Relaxed point defects in Co4GeFe3 (P4/nmm)

Each is one defect in a periodic cell, named by the atoms that it adds and removes. Nearby atoms may have rearranged, and its site needn't be the most stable one. Unless it was free, the lattice is the bulk crystal's, which may come from another functional.

One Fe vacancy (Co40Fe29Ge10, net moment 150.8 μB), relaxed in r2SCAN:
79
Lattice="-4.0231 -8.0462 0 -8.0462 4.0231 0 0 8.0462 -11.3908" pbc="T T T"
Co -5.993 2.012 -11.36
Co -8.047 4.065 -11.357
Co -4.023 8.004 -11.357
Co -6.076 10.056 -11.359
Ge -8.046 2.011 -10.06
Ge -4.02 2.011 -9.98
Fe -10.054 4.016 -9.973
Fe -6.042 4.02 -9.974
Fe -2.011 4.023 -9.972
Ge -8.046 6.038 -9.979
Ge -4.024 6.032 -9.978
Fe -6.027 8.05 -9.973
Fe -2.015 8.054 -9.974
Ge -8.047 10.059 -9.978
Co -8.045 0.006 -8.517
Co -4.023 0 -8.518
Co -10.05 2.011 -8.516
Co -6.041 2.013 -8.518
Co -2.011 2.012 -8.518
Co -8.046 4.017 -8.517
Co -4.022 4.024 -8.519
Co -6.035 6.035 -8.516
Co -2.011 6.035 -8.518
Co -8.047 8.047 -8.517
Fe -4.019 -2.01 -7.124
Fe -10.057 0.001 -7.103
Fe -6.035 0 -7.104
Fe -8.045 2.011 -7.129
Fe -4.026 2.011 -7.127
Fe -10.056 4.022 -7.104
Fe -6.036 4.023 -7.104
Fe -2.011 4.024 -7.104
Fe -8.047 6.033 -7.124
Fe -4.025 6.037 -7.124
Co -4.023 -4.023 -5.694
Co -6.034 -2.011 -5.695
Co -8.047 0 -5.693
Co -4.022 0.001 -5.701
Co -10.056 2.011 -5.693
Co -6.034 2.01 -5.7
Co -2.013 2.012 -5.701
Co -8.046 4.023 -5.695
Co -4.025 4.023 -5.702
Co -6.035 6.035 -5.693
Fe -6.041 -4.026 -4.255
Fe -8.046 -2.021 -4.279
Fe -4.023 -2.004 -4.279
Fe -10.058 0 -4.256
Fe -6.029 0.003 -4.255
Fe -2.015 0.006 -4.255
Fe -8.037 2.011 -4.279
Fe -4.023 2.012 -4.258
Fe -6.032 4.017 -4.255
Fe -8.056 6.035 -4.279
Co -4.028 -4.018 -2.869
Co -10.064 -2.017 -2.869
Co -6.035 -2.012 -2.866
Co -8.041 -0.007 -2.87
Co -4.022 -0.02 -2.904
Co -10.052 2.016 -2.869
Co -6.053 2.01 -2.902
Co -1.994 2.013 -2.903
Co -8.047 4.023 -2.866
Co -4.025 4.042 -2.903
Fe -4.038 -6.039 -1.432
Ge -6.086 -4.074 -1.412
Fe -8.042 -2.026 -1.432
Fe -4.027 -1.997 -1.432
Ge -10.058 0 -1.417
Ge -5.984 0.051 -1.412
Ge -2.063 0.051 -1.412
Fe -8.032 2.015 -1.433
Ge -5.985 3.972 -1.412
Co -4.027 -4.018 -0.006
Co -10.062 -2.016 -0.007
Co -6.035 -2.012 -0.013
Co -2.007 -2.008 -0.006
Co -8.042 -0.003 -0.006
Co -8.046 4.023 -0.011

One Co vacancy (Co39Fe30Ge10, net moment 155.1 μB), relaxed in r2SCAN:
79
Lattice="-4.0231 -8.0462 0 -8.0462 4.0231 0 0 8.0462 -11.3908" pbc="T T T"
Co -8.041 8.064 -11.389
Fe -5.965 -0.001 -10.004
Ge -4.024 1.934 -10.029
Ge -8.046 2.011 -9.977
Fe -10.127 4.024 -10.005
Fe -6.043 4.023 -9.961
Fe -2.011 4.023 -9.957
Ge -8.048 6.045 -9.978
Ge -4.02 6.025 -9.978
Fe -6.026 8.047 -9.96
Ge -8.044 10.134 -10.028
Co -8.026 -0.004 -8.528
Co -4.023 0 -8.489
Co -10.064 2.016 -8.525
Co -6.028 2.007 -8.525
Co -2.02 2.008 -8.525
Co -8.065 4.026 -8.53
Co -4.025 4.003 -8.531
Co -6.034 6.035 -8.519
Co -2.002 6.039 -8.524
Co -8.043 8.067 -8.531
Fe -4.023 -2.015 -7.12
Fe -10.054 0.004 -7.11
Fe -6.036 -0.001 -7.102
Fe -8.046 2.011 -7.136
Fe -4.024 2.015 -7.122
Fe -10.057 4.023 -7.105
Fe -6.037 4.019 -7.112
Fe -2.011 4.024 -7.111
Fe -8.05 6.039 -7.134
Fe -4.018 6.032 -7.131
Co -6.035 -2.013 -5.691
Co -8.046 -0.001 -5.695
Co -4.024 -0.001 -5.688
Co -10.056 2.01 -5.695
Co -6.035 2.011 -5.695
Co -2.012 2.013 -5.695
Co -8.046 4.023 -5.704
Co -4.023 4.025 -5.696
Co 0 4.022 -5.695
Co -6.035 6.036 -5.7
Fe -6.038 -4.027 -4.259
Fe -8.051 -2.008 -4.282
Fe -4.019 -2.015 -4.279
Fe -10.058 -0.001 -4.258
Fe -6.032 0.004 -4.257
Fe -2.014 -0.001 -4.268
Fe -8.046 2.01 -4.288
Fe -4.024 2.012 -4.278
Fe -6.032 4.025 -4.271
Fe -8.046 6.036 -4.289
Co -4.027 -4.043 -2.863
Co -10.063 -2.018 -2.866
Co -6.035 -2.012 -2.871
Co -8.044 0.019 -2.863
Co -4.003 -0.003 -2.86
Co -10.054 2.017 -2.865
Co -6.039 2.021 -2.866
Co -2.008 2.003 -2.866
Co -8.046 4.023 -2.902
Co -4.044 4.027 -2.861
Fe -4.024 -6.104 -1.388
Ge -10.136 -4.022 -1.362
Ge -6.045 -4.025 -1.414
Fe -8.047 -2.003 -1.431
Fe -4.023 -2.021 -1.43
Ge -10.059 0 -1.414
Ge -6.026 0.002 -1.414
Ge -1.935 -0.001 -1.362
Fe -4.024 2.012 -1.434
Fe -8.046 2.081 -1.387
Co -6.051 -6.02 -0.001
Co -8.064 -4.017 0
Co -4.029 -4.041 0.001
Co -10.043 -1.995 -0.001
Co -6.034 -2.011 -0.001
Co -2.026 -2.029 0
Co -4.006 -0.005 -0.001
Co -6.018 1.996 -0.001

One Ge vacancy (Co40Fe30Ge9, net moment 156.9 μB), relaxed in r2SCAN:
79
Lattice="-4.0231 -8.0462 0 -8.0462 4.0231 0 0 8.0462 -11.3908" pbc="T T T"
Co -10.088 6.045 -11.389
Fe -5.995 0.127 -10.021
Ge -7.972 2.02 -10.035
Co -4.133 2.019 -10.027
Fe -5.999 3.91 -10.019
Fe -2.037 4.019 -9.974
Fe -10.081 4.05 -9.971
Ge -8.05 6.03 -9.984
Ge -4.017 6.051 -9.983
Fe -6.034 8.041 -9.97
Ge -8.043 10.057 -9.982
Co -8.042 0.017 -8.535
Co -4.03 0.02 -8.537
Co -10.042 2.014 -8.538
Co -6.038 2.018 -8.481
Co -2.038 2.021 -8.542
Co -8.045 4.018 -8.535
Co -4.03 4.018 -8.538
Co -6.035 6.018 -8.537
Co -2.01 6.063 -8.538
Co -8.049 8.048 -8.53
Fe -4.022 2.018 -7.162
Fe -4.023 -2.008 -7.141
Fe -6.034 0.007 -7.117
Fe -8.058 2.018 -7.125
Fe -10.061 4.031 -7.127
Fe -6.035 4.027 -7.116
Fe -2.02 4.032 -7.127
Fe -8.047 6.034 -7.143
Fe -4.023 6.047 -7.142
Fe -6.031 8.046 -7.121
Co -6.037 -2.006 -5.704
Co -8.049 0.003 -5.697
Co -4.023 0.004 -5.707
Co -10.062 2.015 -5.702
Co -6.036 2.017 -5.694
Co -2.013 2.019 -5.714
Co -8.048 4.03 -5.701
Co -4.027 4.03 -5.706
Co -0.001 4.028 -5.707
Co -6.038 6.04 -5.701
Fe -6.035 -4.016 -4.277
Fe -8.054 -2.013 -4.287
Fe -4.025 -2.007 -4.286
Fe -10.066 0.006 -4.263
Fe -6.031 0.001 -4.267
Fe -2.012 0.005 -4.276
Fe -8.045 2.021 -4.285
Fe -4.024 2.018 -4.299
Fe -6.039 4.029 -4.261
Fe -8.048 6.041 -4.283
Co -4.035 -4.02 -2.87
Co -10.08 -2.004 -2.866
Co -6.039 -2.027 -2.87
Co -2.011 -1.985 -2.869
Co -8.046 0.001 -2.882
Co -4.017 0.012 -2.878
Co -6.017 2.011 -2.871
Co -2.016 2.019 -2.908
Co -8.057 4.032 -2.868
Co -4.018 4.023 -2.875
Ge -6.035 -4.095 -1.368
Ge -10.057 -4.02 -1.426
Fe -8.056 -2.01 -1.432
Fe -4.022 -2 -1.439
Ge -10.058 0.015 -1.423
Ge -6.033 -0.007 -1.419
Ge -2.013 0.088 -1.369
Fe -8.039 2.012 -1.436
Fe -3.957 2.019 -1.391
Fe -4.106 -6.029 -1.323
Co -8.066 -4.002 -0.006
Co -3.998 -3.988 -0.005
Co -6.038 -2.029 -0.008
Co -2.005 -1.981 -0.01
Co -8.048 0 -0.006
Co -4.04 -0.005 -0.008
Co -6.019 2.009 -0.008
Co -8.022 4.001 -0.006
